Relaxed structures: Pnma BaI2(100) on P63mc MgTe(11-20)

2 cells of BaI2(100) on 2 of MgTe(11-20), with [010] along [1-101]; the film is strained by +5.0% and −1.2% in the plane and −1.7% along its normal. The learned potential PET-MAD placed the film on the substrate, for up to three pairs of terminations. DFT then relaxed up to 6 Å on each side of the interface, with the rest of the substrate held and the rest of the film rigid, and the same atoms of each slab alone.

The interface (20 Ba, 40 I, 32 Mg and 32 Te atoms), relaxed in r2SCAN+rVV10:
124
Lattice="7.4361 7.8884 0 -7.4361 7.8884 0 0 0 51.84" pbc="T T F"
Te 0.86 6.428 6.538
Te -2.862 9.36 6.534
Te 4.574 9.36 6.534
Te 0.86 14.316 6.538
Mg -0.322 0.872 7.255
Mg -4.037 7.025 7.257
Mg 3.399 7.025 7.257
Mg -0.322 8.76 7.255
Mg 0.056 5.284 8.918
Mg -3.665 10.497 8.92
Mg 3.771 10.497 8.92
Mg 0.056 13.173 8.918
Te 0.951 2.617 8.991
Te -2.765 5.275 8.988
Te 4.671 5.275 8.988
Te 0.951 10.505 8.991
Mg 0.02 1.315 11.267
Mg -3.698 6.574 11.267
Te 0.947 6.574 11.267
Mg 3.738 6.574 11.267
Te -2.771 9.203 11.267
Mg 0.02 9.203 11.267
Te 4.665 9.203 11.267
Te 0.947 14.462 11.267
Te 0.947 2.63 13.544
Te -2.772 5.259 13.544
Mg 0.02 5.259 13.544
Te 4.665 5.259 13.544
Mg -3.698 10.518 13.544
Te 0.947 10.518 13.544
Mg 3.738 10.518 13.544
Mg 0.02 13.147 13.544
Mg 0.02 1.315 15.822
Mg -3.698 6.574 15.822
Te 0.947 6.574 15.822
Mg 3.738 6.574 15.822
Te -2.771 9.203 15.822
Mg 0.02 9.203 15.822
Te 4.665 9.203 15.822
Te 0.947 14.462 15.822
Mg 3.69 10.593 18.015
Te 0.964 2.622 18.091
Te 4.652 5.25 18.092
Mg 0.006 5.251 18.073
Mg -3.671 10.489 18.118
Mg 0.012 13.108 18.068
Te -2.784 5.309 18.155
Te 0.909 10.477 18.16
Te 4.627 9.242 20.239
Mg -0.014 1.197 20.279
Mg 3.685 6.62 20.321
Te 1.008 14.383 20.33
Te 0.886 6.57 20.368
Te -2.708 9.203 20.426
Mg -3.64 6.563 20.532
Mg 0.095 9.247 20.559
Mg -3.867 10.818 22.343
Mg -0.162 4.954 22.38
Mg 3.715 10.661 22.41
Mg -0.023 12.968 22.465
Te 0.874 2.419 22.555
Te 4.695 5.42 22.566
Te -2.865 5.397 22.979
Te 0.963 10.408 23.012
I 1.262 5.852 24.609
I 4.912 9.298 24.565
I 0.597 14.39 24.888
I -3.267 10.224 25.079
Ba 0.744 2.061 26.033
Ba 4.521 6.014 26.018
Ba 2.593 11.753 26.034
Ba -1.114 7.781 26.132
I -1.591 4.492 27.05
I 2.126 8.518 27.14
I -4.488 7.733 28.045
I -0.741 11.724 27.979
I 2.291 4.344 28.47
I 6.022 8.277 28.472
I -0.722 7.614 29.571
I 2.996 11.558 29.571
Ba -1.123 4.223 30.523
Ba 2.595 8.167 30.523
Ba -2.987 10.133 30.453
Ba 0.731 14.078 30.453
I 1.134 1.695 31.404
I 4.852 5.639 31.404
I -3.338 6.379 32.452
I 0.38 10.323 32.452
I 1.094 5.776 32.894
I 4.813 9.72 32.894
I -3.378 10.456 33.948
I 0.34 14.4 33.948
Ba -1.119 7.928 34.826
Ba 2.599 11.873 34.826
Ba 0.743 2.016 34.897
Ba 4.461 5.96 34.897
I -1.521 4.539 35.776
I 2.197 8.483 35.776
I -4.485 7.747 36.832
I -0.767 11.691 36.832
I 2.241 4.404 37.27
I 5.959 8.348 37.27
I -0.722 7.614 38.32
I 2.996 11.558 38.32
Ba -2.987 10.133 39.202
Ba 0.731 14.078 39.202
Ba -1.123 4.223 39.272
Ba 2.595 8.167 39.272
I 1.134 1.695 40.153
I 4.852 5.639 40.153
I -3.287 6.293 41.273
I 0.431 10.237 41.273
I 1.104 5.796 41.744
I 4.822 9.741 41.744
I -3.484 10.451 42.716
I 0.234 14.396 42.716
Ba 0.696 1.894 43.528
Ba 4.414 5.838 43.528
Ba -1.097 7.999 43.793
Ba 2.621 11.943 43.793
I -1.328 4.366 44.941
I 2.39 8.31 44.941
I -4.303 7.427 45.294
I -0.585 11.372 45.294

The strained slab of Pnma BaI2(100) alone (20 Ba and 40 I atoms), relaxed in r2SCAN+rVV10:
60
Lattice="7.4361 7.8884 0 -7.4361 7.8884 0 0 0 34.56" pbc="T T F"
I 1.274 5.484 6.866
I 4.991 9.431 6.865
I -3.191 10.29 7.256
I 0.528 14.243 7.26
Ba 0.778 2.091 8.341
Ba 4.495 6.039 8.342
Ba -1.138 7.807 8.591
Ba 2.578 11.753 8.592
I -1.62 4.541 9.427
I 2.098 8.486 9.427
I -4.476 7.761 10.408
I -0.757 11.703 10.403
I 2.28 4.343 10.889
I 5.996 8.287 10.89
I -0.711 7.606 11.981
I 3.007 11.55 11.981
Ba -1.112 4.215 12.933
Ba 2.606 8.159 12.933
Ba -2.976 10.125 12.863
Ba 0.743 14.07 12.863
I 1.145 1.687 13.814
I 4.863 5.631 13.814
I -3.327 6.371 14.861
I 0.391 10.315 14.861
I 1.106 5.768 15.304
I 4.824 9.712 15.304
I -3.366 10.447 16.358
I 0.352 14.392 16.358
Ba -1.107 7.92 17.236
Ba 2.611 11.864 17.236
Ba 0.754 2.008 17.307
Ba 4.472 5.952 17.307
I -1.51 4.531 18.186
I 2.208 8.475 18.186
I -4.474 7.739 19.242
I -0.756 11.683 19.242
I 2.252 4.396 19.68
I 5.97 8.34 19.68
I -0.711 7.606 20.73
I 3.007 11.55 20.73
Ba -2.976 10.125 21.612
Ba 0.743 14.07 21.612
Ba -1.112 4.215 21.682
Ba 2.606 8.159 21.682
I 1.145 1.687 22.563
I 4.863 5.631 22.563
I -3.276 6.285 23.683
I 0.442 10.229 23.683
I 1.115 5.788 24.154
I 4.833 9.733 24.154
I -3.473 10.444 25.126
I 0.245 14.388 25.126
Ba 0.708 1.886 25.938
Ba 4.426 5.83 25.938
Ba -1.086 7.991 26.203
Ba 2.632 11.935 26.203
I -1.317 4.358 27.351
I 2.401 8.302 27.351
I -4.292 7.419 27.704
I -0.574 11.364 27.704

The interface (20 Ba, 40 I, 32 Mg and 32 Te atoms), relaxed in r2SCAN+rVV10:
124
Lattice="7.4361 7.8884 0 -7.4361 7.8884 0 0 0 53.76" pbc="T T F"
Te 0.86 6.428 6.72
Te -2.862 9.36 6.717
Te 4.574 9.36 6.717
Te 0.86 14.316 6.72
Mg -0.322 0.872 7.438
Mg -4.037 7.025 7.44
Mg 3.399 7.025 7.44
Mg -0.322 8.76 7.438
Mg 0.056 5.284 9.1
Mg -3.665 10.497 9.102
Mg 3.771 10.497 9.102
Mg 0.056 13.173 9.1
Te 0.951 2.617 9.174
Te -2.765 5.275 9.171
Te 4.671 5.275 9.171
Te 0.951 10.505 9.174
Mg 0.02 1.315 11.45
Mg -3.698 6.574 11.45
Te 0.947 6.574 11.45
Mg 3.738 6.574 11.45
Te -2.771 9.203 11.45
Mg 0.02 9.203 11.45
Te 4.665 9.203 11.45
Te 0.947 14.462 11.45
Te 0.947 2.63 13.727
Te -2.772 5.259 13.727
Mg 0.02 5.259 13.727
Te 4.665 5.259 13.727
Mg -3.698 10.518 13.727
Te 0.947 10.518 13.727
Mg 3.738 10.518 13.727
Mg 0.02 13.147 13.727
Mg 0.02 1.315 16.004
Mg -3.698 6.574 16.004
Te 0.947 6.574 16.004
Mg 3.738 6.574 16.004
Te -2.771 9.203 16.004
Mg 0.02 9.203 16.004
Te 4.665 9.203 16.004
Te 0.947 14.462 16.004
Mg -0.013 13.143 18.246
Mg 0.024 5.239 18.281
Te -2.776 5.254 18.257
Te 4.623 5.274 18.341
Mg -3.728 10.521 18.259
Te 0.923 10.505 18.288
Mg 3.727 10.509 18.287
Te 0.909 2.592 18.35
Te 0.899 14.483 20.52
Mg -3.716 6.529 20.558
Te 0.931 6.508 20.594
Te -2.823 9.211 20.552
Mg 0.015 9.165 20.585
Te 4.624 9.212 20.587
Mg -0.021 1.345 20.72
Mg 3.737 6.578 20.697
Mg -0.373 12.702 22.175
Mg -4.068 10.93 22.319
Mg 3.489 10.75 22.621
Mg -0.187 4.993 22.655
Te -2.883 5.351 22.85
Te 0.781 10.393 22.898
Te 4.553 5.375 23.099
Te 0.839 2.444 23.151
I 4.398 9.514 25.101
I 0.532 6.13 25.224
I -3.34 5.951 26.635
I 0.44 9.946 26.682
Ba -0.847 3.458 27.005
Ba 2.823 7.432 27.361
Ba -2.563 9.031 27.814
Ba 1.132 12.996 27.896
I 2.583 3.737 28.002
I 6.321 7.699 28.098
I 3.361 10.821 29.444
I -0.364 6.91 29.454
I -4.947 7.686 30.037
I -1.279 11.611 30.041
I -0.363 2.89 30.841
I 3.355 6.834 30.841
Ba -2.628 5.409 31.723
Ba 1.09 9.353 31.723
Ba 2.954 3.443 31.794
Ba 6.672 7.387 31.794
I -2.225 8.803 32.674
I 1.493 12.748 32.674
I 0.738 5.599 33.722
I 4.456 9.543 33.722
I -5.983 8.94 34.164
I -2.265 12.884 34.164
I -3.019 5.731 35.218
I 0.699 9.675 35.218
Ba -0.76 3.204 36.096
Ba 2.958 7.148 36.096
Ba -2.617 9.124 36.168
Ba 1.101 13.069 36.168
I 2.556 3.759 37.046
I 6.274 7.703 37.046
I -0.409 6.967 38.102
I 3.309 10.911 38.102
I -4.836 7.568 38.541
I -1.118 11.512 38.541
I -0.363 2.89 39.59
I 3.355 6.834 39.59
Ba 2.954 3.443 40.542
Ba -2.628 5.409 40.472
Ba 6.672 7.387 40.542
Ba 1.09 9.353 40.472
I -2.225 8.803 41.423
I 1.493 12.748 41.423
I 0.708 5.583 42.317
I 4.426 9.528 42.317
I -5.964 8.89 42.876
I -2.246 12.834 42.876
I -2.958 5.659 44.112
I 0.761 9.603 44.112
Ba -0.687 3.106 44.53
Ba 3.031 7.051 44.53
Ba -2.821 9.486 44.977
Ba 0.898 13.43 44.977
I 2.157 4.119 46.086
I 5.875 8.063 46.086
I -4.887 7.74 46.992
I -1.169 11.684 46.992

The strained slab of Pnma BaI2(100) alone (20 Ba and 40 I atoms), relaxed in r2SCAN+rVV10:
60
Lattice="7.4361 7.8884 0 -7.4361 7.8884 0 0 0 35.84" pbc="T T F"
I 0.683 5.782 7.065
I 4.406 9.723 7.064
I -3.449 6.085 7.984
I 0.27 10.031 7.983
Ba -0.997 3.616 9.076
Ba 2.722 7.56 9.075
Ba -2.591 9.028 9.5
Ba 1.127 12.972 9.501
I 2.565 3.664 9.947
I 6.284 7.607 9.95
I -0.435 6.907 11.174
I 3.284 10.851 11.174
I -4.92 7.558 11.734
I -1.202 11.501 11.734
I -0.412 2.881 12.63
I 3.306 6.825 12.63
Ba -2.677 5.4 13.512
Ba 1.042 9.344 13.512
Ba 2.905 3.434 13.583
Ba 6.623 7.378 13.583
I -2.274 8.795 14.463
I 1.444 12.739 14.463
I 0.69 5.59 15.511
I 4.408 9.534 15.511
I -6.032 8.931 15.953
I -2.314 12.876 15.953
I -3.067 5.722 17.007
I 0.651 9.666 17.007
Ba -0.809 3.195 17.886
Ba 2.91 7.139 17.886
Ba -2.665 9.116 17.957
Ba 1.053 13.06 17.957
I 2.507 3.75 18.835
I 6.225 7.694 18.835
I -0.457 6.958 19.891
I 3.261 10.902 19.891
I -4.885 7.559 20.33
I -1.167 11.504 20.33
I -0.412 2.881 21.379
I 3.306 6.825 21.379
Ba 2.905 3.434 22.331
Ba -2.677 5.4 22.261
Ba 6.623 7.378 22.331
Ba 1.042 9.344 22.261
I -2.274 8.795 23.212
I 1.444 12.739 23.212
I 0.659 5.575 24.106
I 4.377 9.519 24.106
I -6.013 8.881 24.665
I -2.294 12.825 24.665
I -3.006 5.65 25.901
I 0.712 9.594 25.901
Ba -0.736 3.098 26.319
Ba 2.982 7.042 26.319
Ba -2.869 9.477 26.766
Ba 0.849 13.421 26.766
I 2.108 4.11 27.875
I 5.826 8.055 27.875
I -4.936 7.731 28.781
I -1.218 11.675 28.781
